Relaxed surfaces of GaAl3O6 (P-1)

Miller indices refer to the conventional cell with roughly a = 5.7 Å, b = 5.9 Å, c = 6.2 Å, alpha = 76.2°, beta = 76.3°, gamma = 90.0°. A slab's termination, or an adsorbate's site, needn't be the most stable one. Unless it was free, the lattice is the bulk crystal's, which may come from another functional.

A (001) slab (12 Al, 4 Ga and 24 O atoms), relaxed in r2SCAN:
40
Lattice="5.6666 0 0 0.0018 5.8632 0 0 0 23.7769" pbc="T T F"
O 1.678 -0.001 7.016
O 4.07 5.862 6.996
O 1.642 2.929 7.093
O 4.105 2.929 7.073
Al 2.877 1.468 7.298
Al 2.877 4.392 7.298
Al 0.036 2.93 7.897
Ga 0.037 5.861 7.864
O 0.02 1.506 8.943
O 0.023 4.354 8.941
O 2.9 1.413 9.109
O 2.897 4.448 9.106
Ga 2.865 2.931 10.121
Al 2.866 5.861 10.13
Al 0.099 1.457 10.812
Al 0.1 4.403 10.813
O 1.288 5.861 10.894
O 1.257 2.931 10.953
O 4.471 2.942 11.028
O 4.432 5.849 10.995
O 5.568 1.451 12.749
O 3.115 1.463 12.824
O 5.609 4.408 12.782
O 3.086 4.396 12.883
Al 4.273 2.936 12.965
Al 4.274 5.853 12.964
Al 1.508 4.396 13.647
Ga 1.507 1.463 13.656
O 1.472 2.981 14.668
O 1.477 5.809 14.671
O 4.349 0.039 14.836
O 4.352 2.888 14.834
Al 4.336 1.463 15.88
Ga 4.337 4.395 15.913
Al 1.495 0.001 16.479
Al 1.495 2.925 16.479
O 0.267 1.464 16.704
O 2.73 1.464 16.684
O 0.304 4.395 16.781
O 2.694 4.394 16.761

A (1-10) slab (18 Al, 6 Ga and 36 O atoms), relaxed in r2SCAN:
60
Lattice="6.1303 0 0 -2.7459 7.6814 0 0 0 26.1728" pbc="T T F"
O 5.631 1.372 7.716
O 3.124 2.603 7.815
O 4.36 4.753 7.852
O 2.32 0.043 7.958
Al 4.977 3.036 8.12
Al 2.533 4.344 8.135
Ga 4.235 0.238 8.242
Al 1.493 1.686 8.22
O 0.801 3.471 8.164
O 1.944 6.071 8.201
Ga -1.002 6.128 8.839
O -1.083 3.078 9.908
O 1.37 1.788 10.014
O 2.488 4.287 10.018
O -2.321 6.777 9.993
O 4.114 0.196 10.11
O 0.207 5.434 10.134
Al 2.024 6.158 10.111
Al 0.68 3.536 10.157
Al 0.973 0.406 11.026
Al 3.789 3.517 11.02
Al 4.015 0.508 11.943
O 0.669 3.78 11.965
O 4.349 4.901 11.973
O 1.759 6.258 11.994
O -0.323 0.991 12.058
Al -0.04 5.514 12.115
O -0.509 7.428 12.13
O 3.425 2.251 12.179
Ga 0.255 2.402 13.07
Ga 3.073 5.55 13.103
O 3.837 0.524 14.042
O -0.098 5.701 13.994
Al 3.368 2.438 14.058
O -2.48 6.961 14.115
O 1.569 1.694 14.179
O -1.021 3.051 14.2
O 2.659 4.172 14.208
Al -0.687 7.443 14.23
Al 2.355 7.546 15.147
Al -0.461 4.435 15.153
O 3.12 2.518 16.039
Al 2.648 4.416 16.015
O 1.959 0.075 16.063
Al 1.304 1.794 16.062
O 5.649 1.175 16.179
O 0.84 3.665 16.155
O 1.958 6.163 16.159
O -1.719 4.874 16.265
Ga 4.33 1.824 17.334
Ga 1.839 0.033 17.931
O 1.384 1.881 17.972
Al 0.795 3.608 18.038
O 2.527 4.481 18.008
Al 1.835 6.266 17.953
Al -1.649 4.916 18.052
O 3.754 0.227 18.215
O -1.032 3.199 18.321
O 0.204 5.349 18.358
O -2.303 6.58 18.457

A (231) slab (42 Al, 14 Ga and 84 O atoms), relaxed in r2SCAN:
140
Lattice="10.1687 0 0 -3.3519 11.7586 0 0 0 25.0405" pbc="T T F"
O 0.63 0.49 6.72
O 1.015 3.468 7.241
O 1.71 6.051 7.325
O -0.814 9.463 7.283
Al -1.666 11.037 7.253
O 2.225 8.986 7.515
O 3.89 2.97 7.561
O 3.28 0.128 7.709
Al 0.437 1.9 7.717
Al 2.491 4.258 7.74
Ga 0.849 10.126 7.886
Al 2.951 7.246 8.024
O 2.525 11.661 7.985
O 3.922 5.537 8.095
Al 4.627 1.372 8.225
O 6.357 2.411 8.24
Ga 5.223 4.104 8.209
Ga 0.222 5.814 8.288
Al 3.56 9.945 8.305
O 4.982 11.072 8.326
O 8.847 2.055 8.361
O 6.839 5.012 8.373
O 4.371 8.307 8.41
Al 7.384 0.871 8.519
Al 7.912 3.583 8.742
O 7.46 7.9 8.78
O -2.19 10.677 8.993
O -0.823 4.652 9.138
Al -1.297 8.847 9.137
O 1.461 1.556 9.212
O 0.044 7.431 9.191
Al 6.807 6.499 9.465
Al 2.586 0.108 9.58
O 2.154 4.445 9.554
Ga 6.241 10.699 9.646
O 0.192 10.181 9.667
O 4.078 1.139 9.916
O 2.692 7.041 9.879
O 4.825 4.033 10.036
Al 3.658 5.429 10.121
O 3.217 9.828 10.072
O 7.242 0.809 10.338
Al 4.294 8.293 10.265
Ga 1.563 2.933 10.405
O 5.216 6.632 10.424
O 7.729 3.392 10.57
Al 1.059 7.212 10.63
O 7.91 6.105 10.847
O 5.741 9.341 10.758
O 9.799 0.375 10.877
Al 8.642 1.773 11.022
O -1.382 8.948 11.05
Al -1.025 4.766 11.061
Al 3.141 11.17 11.174
O -0.094 3.081 11.282
Ga 6.012 3.609 11.314
O -0.954 11.679 11.438
O 0.406 5.843 11.545
Al 0.073 9.973 11.586
Al 3.92 1.2 11.736
O 1.242 8.57 11.691
O 2.787 2.68 11.768
O 3.499 5.422 11.953
Ga -2.136 7.573 11.954
O 1.541 11.29 12.01
Al 0.766 0.023 12.183
O 4.045 8.117 12.179
O 5.404 2.177 12.252
Al 4.994 6.425 12.446
O 4.296 10.88 12.489
O 6.156 4.964 12.552
Al 5.458 9.419 12.595
O 8.4 1.909 12.788
Al 2.87 4.063 12.858
O 6.407 7.727 12.861
O -1.258 4.555 13.031
Ga 2.42 8.271 13.087
O 6.953 10.423 13.088
O 0.849 1.406 13.273
Al -0.285 2.886 13.304
O -0.959 7.274 13.349
Al 0.211 5.872 13.454
O -0.122 10.001 13.495
O 1.238 4.165 13.602
Ga 7.792 0.477 13.726
O 3.729 1.005 13.759
Al 7.311 4.675 13.866
Al 5.162 2.313 14.018
O 1.666 6.897 13.991
Al 1.308 11.079 13.98
O 4.005 3.711 14.164
O 2.542 9.739 14.194
O 4.711 6.504 14.282
Al -0.776 8.632 14.41
O 6.076 0.694 14.47
Ga 2.072 1.152 14.636
O 5.236 9.212 14.616
O 6.563 3.277 14.702
Al 6.158 7.552 14.775
Al 6.794 10.415 14.919
O 8.979 0.053 15.004
O 7.235 6.016 14.969
O -0.442 2.947 15.125
O -2.408 8.803 15.162
Ga 4.211 5.145 15.394
O 0.092 5.663 15.374
Al 1.049 3.977 15.461
O -1.871 11.4 15.486
Al 3.645 9.345 15.575
O 2.174 2.53 15.829
O 0.239 8.413 15.85
Al 1.581 6.997 15.904
O 1.107 11.193 15.903
O 2.474 5.167 16.047
Al 5.893 0.503 16.298
O 2.992 7.945 16.261
Al 6.42 3.215 16.522
O 6.081 7.538 16.63
O 4.957 2.031 16.679
O 5.47 4.772 16.714
Al 6.892 5.899 16.735
O 3.613 10.832 16.668
O 7.447 1.675 16.801
Al 9.178 2.714 16.816
Ga 0.062 10.03 16.752
Ga 5.229 11.741 16.832
O 6.53 10.307 16.946
Al 7.501 8.599 17.017
O 7.928 4.183 17.055
Ga -0.565 5.718 17.154
Al 3.199 2.185 17.323
O 0.356 3.958 17.331
Al -2.208 11.586 17.3
O -0.254 1.116 17.479
O -1.941 6.859 17.525
O -1.426 9.793 17.715
O 2.62 0.617 17.799
Al 1.949 4.807 17.787
O 1.098 6.381 17.758
O 3.005 3.596 18.321

A (101) slab (18 Al, 6 Ga and 36 O atoms), relaxed in r2SCAN:
60
Lattice="5.8635 0 0 1.4638 7.1485 0 0 0 26.6292" pbc="T T F"
O 1.503 1.514 7.09
O 4.362 1.508 7.089
Ga 5.864 0.66 7.538
Al 2.932 0.727 7.643
O 2.946 3.769 7.784
O 5.849 3.774 7.771
O 1.467 6.065 7.852
O 4.395 6.177 7.93
Al 1.457 2.939 8.395
Al 4.407 2.924 8.427
Al 2.936 5.303 8.72
Al 5.858 5.306 8.717
O 2.936 1.752 9.25
O 5.86 1.779 9.32
O 1.465 4.336 9.735
O 4.398 4.333 9.802
O 2.875 6.685 10.018
O 5.919 6.682 10.013
Ga 2.934 0.398 10.525
Al 5.864 0.437 10.504
Ga 1.462 4.274 11.557
Al 4.398 4.258 11.564
O 1.467 2.571 12.247
O 2.983 5.099 12.188
O 5.81 5.099 12.193
O 5.849 0.319 12.308
O 4.395 2.639 12.279
O 2.946 0.32 12.371
Al 2.934 1.993 13.285
Al 5.859 1.983 13.28
Al 2.928 6.534 13.344
Al 5.867 6.545 13.35
O 1.453 1.059 14.258
O 4.413 1.061 14.321
O 1.467 5.889 14.35
O 2.88 3.429 14.441
O 5.916 3.429 14.436
O 4.395 5.957 14.382
Al 1.464 4.27 15.066
Ga 4.4 4.254 15.072
Al 4.398 0.943 16.125
Ga 1.465 0.981 16.104
O 2.987 1.843 16.611
O 5.807 1.845 16.616
O 1.465 4.194 16.827
O 4.398 4.192 16.894
O 5.866 6.749 17.309
O 2.927 6.776 17.379
Al 2.927 3.225 17.909
Al 5.868 3.222 17.912
Al 1.455 5.603 18.203
Al 4.406 5.589 18.234
O 1.467 2.351 18.7
O 4.395 2.463 18.777
O 2.916 4.758 18.845
O 5.877 4.754 18.858
Al 1.466 0.653 18.986
Ga 4.398 0.719 19.091
O 1.501 7.02 19.54
O 4.36 7.014 19.539

A (211) slab (30 Al, 10 Ga and 60 O atoms), relaxed in r2SCAN:
100
Lattice="7.4015 0 0 0.6804 10.2141 0 0 0 26.4992" pbc="T T F"
O 7.127 8.918 6.56
O 6.255 1.569 7.432
Al 7.939 10.189 7.423
O 1.288 1.317 7.489
O 5.124 3.943 7.562
O 2.682 6.381 7.636
Ga 0.248 2.756 7.835
O 5.078 7.106 7.886
Al 6.648 7.915 7.854
O 2.046 9.155 7.992
Ga 4.278 5.397 8.1
Al 3.44 7.966 8.164
Al 5.097 2.46 8.44
O 4.432 9.541 8.511
Al 2.412 0.495 8.628
O 0.501 4.317 8.639
O 3.495 1.967 9.027
O 7.716 7.095 9.047
Al 1.648 5.791 9.055
O 7.175 9.547 9.061
O 3.106 4.756 9.453
Al 1.308 8.725 9.786
O 2.786 7.613 9.884
O 6.097 2.537 9.956
Ga 5.578 9.61 9.976
O 1.595 0.071 10.177
Al 3.027 3.228 10.235
Al 7.22 3.979 10.439
O 5.888 5.216 10.493
O 1.354 2.849 10.636
O 5.43 7.9 10.655
O 0.948 5.533 10.9
Al 6.852 6.751 10.945
O 4.474 0.518 11.312
Al 3.833 7.577 11.303
O 0.569 8.262 11.399
Ga 1.28 1.248 11.517
Al 5.574 1.964 11.708
O 4.078 3.198 11.676
O 3.688 5.964 11.935
O 6.994 0.799 12.024
Al 5.139 4.863 12.191
O 6.592 3.525 12.312
Ga 1.974 5.621 12.457
O 3.457 8.715 12.586
O 6.326 6.25 12.698
Al 7.689 9.391 12.726
O 2.414 1.222 12.975
Al 4.55 10.155 13.003
O 1.867 3.923 13.17
O 6.069 9.113 13.329
O 4.841 1.601 13.524
Al 3.385 2.882 13.497
Al 0.246 3.646 13.774
O 1.61 6.786 13.801
O 4.479 4.322 13.913
Ga 5.961 7.416 14.042
O 1.344 9.511 14.187
Al 2.797 8.173 14.308
O 0.261 2.023 14.475
O 4.247 7.072 14.564
Al 1.681 0.859 14.791
O 3.858 9.839 14.823
Ga 5.975 1.575 14.982
O 7.367 4.775 15.1
O 2.781 2.304 15.187
Al 4.103 5.459 15.196
Al 1.083 6.286 15.554
O 6.988 7.504 15.599
O 2.506 5.137 15.844
O 6.581 10.187 15.863
O 2.048 7.82 16.006
Al 0.715 9.057 16.06
O 5.66 2.752 16.322
Al 4.909 9.809 16.264
O 1.159 0.286 16.544
Ga 2.358 3.427 16.523
O 5.15 5.424 16.615
Al 6.628 4.312 16.714
O 4.829 8.281 17.046
O 0.761 3.49 17.438
Al 6.288 7.246 17.444
O 3.76 0.856 17.472
O 7.621 5.942 17.452
Al 4.843 2.328 17.871
O 7.434 8.72 17.86
O 3.503 3.495 17.988
Al 2.159 0.363 18.06
Al 4.495 5.071 18.336
Ga 3.657 7.64 18.399
O 5.889 3.882 18.507
Al 1.287 5.121 18.646
O 2.857 5.931 18.613
Ga 7.007 0.067 18.664
O 5.254 6.656 18.863
O 2.812 9.094 18.937
O 5.967 1.505 19.01
O 1 1.254 19.067
Al 7.398 2.848 19.076
O 0.808 4.118 19.939

A (201) slab (24 Al, 8 Ga and 48 O atoms), relaxed in r2SCAN:
80
Lattice="5.8635 0 0 2.9288 11.8711 0 0 0 25.5258" pbc="T T F"
O 7.276 6.776 7.836
O 1.47 1.583 7.89
O 4.401 1.583 7.884
O 4.461 6.8 7.853
O 2.969 10.918 7.982
O 5.829 10.926 7.986
O 2.938 4.239 8.264
O 5.866 4.322 8.33
Ga 2.939 6.146 8.379
Al 5.867 6.131 8.495
Al 1.462 3.222 8.64
Al 4.412 3.223 8.639
Al 2.943 0.845 8.733
Al 5.861 0.835 8.729
Ga 7.329 10.26 8.721
Al 4.4 10.352 8.789
O 5.869 2.387 9.743
O 2.934 2.358 9.799
O 7.33 8.816 9.77
O 4.401 8.928 9.781
O 4.408 0.034 9.945
O 4.394 11.869 9.896
O 5.857 6.559 10.412
O 2.95 6.597 10.455
Al 2.941 8.439 10.832
Al 5.858 8.44 10.844
O 1.526 4.279 11.013
O 4.348 4.279 11.023
Al 2.937 3.261 11.261
Ga 5.868 3.299 11.308
O 2.883 10.192 11.5
O 5.917 10.196 11.492
Al 7.342 6.048 11.595
Al 4.398 6.057 11.607
Ga 4.4 11.194 11.638
Al 7.331 11.205 11.597
O 7.312 7.884 12.114
O 4.428 7.907 12.179
O 5.874 2.193 12.711
O 2.936 2.32 12.719
O 5.873 5.578 12.757
O 2.935 5.705 12.765
O 7.31 11.862 13.297
O 1.496 0.014 13.362
Ga 7.337 8.575 13.838
Al 1.467 1.85 13.881
Al 4.41 1.841 13.869
Al 4.406 8.564 13.879
O 2.991 9.577 13.976
O 5.821 9.573 13.983
Ga 2.94 4.599 14.168
Al 5.871 4.637 14.215
O 1.419 3.619 14.463
O 4.461 3.619 14.453
Al 2.933 11.33 14.644
Al 5.879 11.329 14.632
O 5.859 1.301 15.021
O 2.951 1.339 15.064
O 4.401 7.864 15.531
O 7.343 7.9 15.58
O 2.939 5.51 15.733
O 5.875 5.54 15.677
O 7.336 10.841 15.695
O 4.408 10.953 15.706
Al 2.948 7.063 16.747
Al 5.866 7.053 16.742
Al 7.337 9.417 16.687
Al 1.483 4.676 16.835
Al 4.397 4.675 16.837
Ga 4.408 9.509 16.755
Al 2.942 1.767 16.981
Ga 5.87 1.752 17.097
O 2.942 3.576 17.146
O 5.871 3.659 17.212
O 5.908 8.842 17.49
O 2.904 8.851 17.494
O 1.532 1.122 17.64
O 4.348 1.097 17.623
O 4.407 6.315 17.592
O 7.338 6.315 17.586

A (201) slab (36 Al, 12 Ga and 72 O atoms), relaxed in r2SCAN:
120
Lattice="5.8635 0 0 2.9288 11.8711 0 0 0 31.0401" pbc="T T F"
O 1.464 1.618 7.888
O 4.395 1.618 7.884
O 7.267 6.831 7.9
O 4.454 6.858 7.923
O 2.962 10.967 7.998
O 5.824 10.974 8
O 2.93 4.3 8.245
O 5.859 4.378 8.324
Ga 2.93 6.206 8.45
Al 1.456 3.27 8.603
Al 4.402 3.271 8.605
Al 5.859 6.183 8.563
Al 2.937 0.891 8.747
Al 5.854 0.881 8.742
Ga 7.323 10.299 8.729
Al 4.394 10.396 8.799
O 5.864 2.459 9.724
O 2.927 2.445 9.771
O 7.326 8.866 9.788
O 4.394 8.981 9.799
O 1.461 0.048 9.911
O 4.399 0.081 9.967
O 2.942 6.612 10.527
O 5.851 6.579 10.479
Al 2.935 8.473 10.861
Al 5.853 8.476 10.865
O 1.516 4.321 11.155
O 4.344 4.319 11.158
Al 2.93 3.29 11.271
Ga 5.862 3.319 11.319
O 5.909 10.232 11.541
O 2.879 10.227 11.552
Ga 4.393 11.23 11.647
Al 7.327 11.235 11.616
Al 4.392 6.106 11.72
Al 7.334 6.102 11.716
O 7.309 7.962 12.112
O 4.415 7.986 12.166
O 5.867 2.034 12.577
O 2.929 2.147 12.584
O 5.862 5.736 12.91
O 2.932 5.822 12.911
O 4.411 11.846 13.409
O 7.31 11.821 13.35
Al 4.393 1.846 13.726
Al 1.47 1.858 13.734
Al 4.398 8.536 13.878
Ga 7.326 8.545 13.871
O 2.981 9.547 14.113
O 5.812 9.549 14.117
O 1.414 3.657 14.189
O 4.451 3.653 14.179
Ga 2.935 4.683 14.318
Al 5.862 4.691 14.322
Al 2.928 11.314 14.665
Al 5.868 11.318 14.66
O 5.852 1.35 14.947
O 2.946 1.374 14.993
O 7.328 7.317 15.225
O 4.398 7.387 15.221
O 4.398 11.146 15.815
O 7.328 11.076 15.819
O 5.851 5.219 16.048
O 2.945 5.242 16.093
Al 2.935 7.149 16.375
Al 5.858 7.146 16.38
Al 2.935 1.902 16.718
Ga 5.862 1.91 16.722
O 1.519 2.936 16.851
O 4.346 2.94 16.861
O 2.881 8.917 16.927
O 5.914 8.915 16.923
Ga 4.4 9.918 17.169
Al 7.327 9.927 17.162
Al 1.463 4.735 17.306
Al 4.404 4.747 17.314
O 7.315 6.618 17.631
O 4.416 6.643 17.69
O 5.866 0.77 18.129
O 2.935 0.856 18.131
O 5.868 4.445 18.456
O 2.93 4.559 18.463
O 4.417 10.502 18.928
O 7.31 10.478 18.874
Al 1.463 0.491 19.324
Al 4.405 0.487 19.32
Al 4.399 7.229 19.424
Ga 7.332 7.234 19.393
O 2.983 8.237 19.488
O 5.817 8.232 19.499
Ga 2.935 3.273 19.721
Al 5.867 3.302 19.769
O 1.417 2.272 19.885
O 4.453 2.274 19.882
Al 2.928 9.991 20.179
Al 5.872 9.988 20.175
O 8.784 11.852 20.513
O 2.946 0.014 20.561
O 4.398 6.512 21.073
O 7.336 6.544 21.129
O 7.332 9.483 21.242
O 2.933 4.134 21.316
O 5.87 4.148 21.269
O 4.4 9.597 21.252
Al 7.332 8.068 22.241
Al 2.943 5.711 22.298
Al 5.86 5.701 22.293
Ga 4.403 8.165 22.311
Al 1.477 3.323 22.438
Al 4.395 3.321 22.436
Al 2.938 0.41 22.477
Ga 5.867 0.387 22.59
O 2.938 2.215 22.716
O 5.867 2.293 22.795
O 2.9 7.497 23.042
O 5.902 7.49 23.04
O 4.459 11.633 23.14
O 7.272 11.605 23.117
O 1.469 4.975 23.152
O 4.402 4.974 23.156

A (121) slab (24 Al, 8 Ga and 48 O atoms), relaxed in r2SCAN:
80
Lattice="7.2968 0 0 -0.4317 10.1595 0 0 0 24.0373" pbc="T T F"
O 6.029 3.908 6.953
O 1.699 9.557 7.064
O 6.346 1.014 7.308
O 1.833 6.684 7.323
Al 0.186 10.143 7.629
Al 2.615 8.198 7.711
Ga 4.792 4.788 7.782
O 4.42 8.771 7.846
Al 6.99 2.744 7.894
O 1.239 3.766 7.993
Al 1.123 5.551 8.395
O 4.335 6.368 8.435
Ga 5.021 0.354 8.49
O 0.969 1.414 8.618
Al 5.643 7.604 8.687
O -0.271 8.753 8.668
Al 2.39 2.538 8.814
O 3.875 3.571 8.817
O 6.828 6.127 9.155
O 3.489 1.071 9.259
O 6.442 2.9 9.643
O 2.566 8.105 9.566
O 2.14 5.465 9.898
O 6.071 0.294 10.102
Ga 0.925 8.65 10.117
Al 3.497 6.624 10.247
Al 4.913 3.509 10.268
Al 0.163 1.509 10.401
O 5.146 7.69 10.485
O 1.815 2.581 10.569
O 4.771 5.179 10.936
O 1.395 0.126 11.025
Al 6.383 6.217 11.039
Al 3.034 1.103 11.148
Ga 1.608 4.318 11.192
Al 5.074 9.312 11.301
O 4.364 2.336 11.426
O 0.453 7.42 11.402
O -0.018 4.805 11.823
O 3.555 9.891 11.949
O 3.131 6.8 12.088
O 7.136 1.727 12.214
O 2.753 4.195 12.611
O 6.233 9.271 12.635
Al 1.612 7.38 12.737
Ga 5.509 2.213 12.845
Al 4.083 5.429 12.889
Al 0.735 0.315 12.999
O 5.722 6.405 13.012
O 2.347 1.353 13.101
O 5.303 3.951 13.468
Al 6.955 5.023 13.636
O 1.54 9.001 13.552
Al 2.205 3.023 13.769
Al 3.189 10.067 13.79
O 1.047 6.238 13.936
Ga 5.761 8.041 13.92
O 4.978 1.066 14.14
O 0.676 3.631 14.394
O 4.12 8.586 14.471
O 3.629 5.46 14.779
O 0.29 0.405 14.883
O 3.243 2.96 15.22
Al 4.727 3.994 15.223
O 6.149 5.117 15.419
O 6.957 7.938 15.369
Al 1.043 9.087 15.35
Ga 2.096 6.178 15.548
O 2.783 0.164 15.602
Al 5.995 0.98 15.642
O 5.878 2.766 16.044
Al 0.128 3.788 16.143
O 2.266 7.92 16.191
Ga 2.326 1.743 16.255
Al 4.071 8.493 16.326
Al 6.5 6.548 16.409
O 0.772 5.517 16.729
O 4.853 10.007 16.714
O 4.987 7.134 16.973
O 1.089 2.623 17.084
